Fe2ScN2I (I-4m2)

Fe2ScN2I was built from Cu2AlN2I (I-4m2; itself a randomly generated crystal) by replacing Al by Sc, then replacing Cu by Fe.

We optimised the atoms and lattice with plane-wave PBE in Quantum ESPRESSO, keeping the symmetry. For comparison we relaxed it with the machine-learned potential MACE-MPA-0.

Computing times, on virtual CPUs of a shared server
Method | k-points | One run
PBE (Quantum ESPRESSO) | 9×9×9 | 1.7 min on 6 CPUs
MACE-MPA-0 | n/a | under 1 s on 1 CPU
One run is the wall time to compute the 6-atom cell from scratch, at fixed geometry with those k-points, plus any analysis of its bands, orbitals and charges, which differs between methods.

The density of states is a broadened average over interpolated bands, and can be 20% or more from the value at the Fermi level itself. The formation energy's elemental references include the I2 molecule. The spins were started parallel, and another order may lie lower.

The crystal is tetragonal (I-4m2). Its primitive cell in fractional coordinates:
a, b, c = 4.042, 4.042, 6.026 Å; α, β, γ = 109.6°, 70.4°, 90°
N 0.6855 0.3145 0.6291
N 0.3145 0.6855 0.3709
Sc 0.75 0.75 0.5
Fe 0.5 0.5 0
Fe 0.25 0.25 0.5
I 0 0 0

At 0 K, MACE-MPA-0 finds it unstable, with imaginary vibration at the zone centre (down to 44i cm⁻¹).

Property | Method and value
Formation energy (eV/atom) | PBE gives −0.332, MACE-MPA-0 gives −0.310
Spin moment per atom (μB) | PBE gives 1.03
Volume per atom (Å³) | PBE gives 14.44, MACE-MPA-0 gives 15.25
Density of states at E_F (states/eV per atom) | PBE gives 0.60

It has no band gap in PBE, and the states at the Fermi level are mainly Fe d. In VASP, PBE gives a density of states at E_F of 0.52 states/eV per atom. Local-orbital PBE in the program CP2K has no result, as it didn't converge within the allowed steps.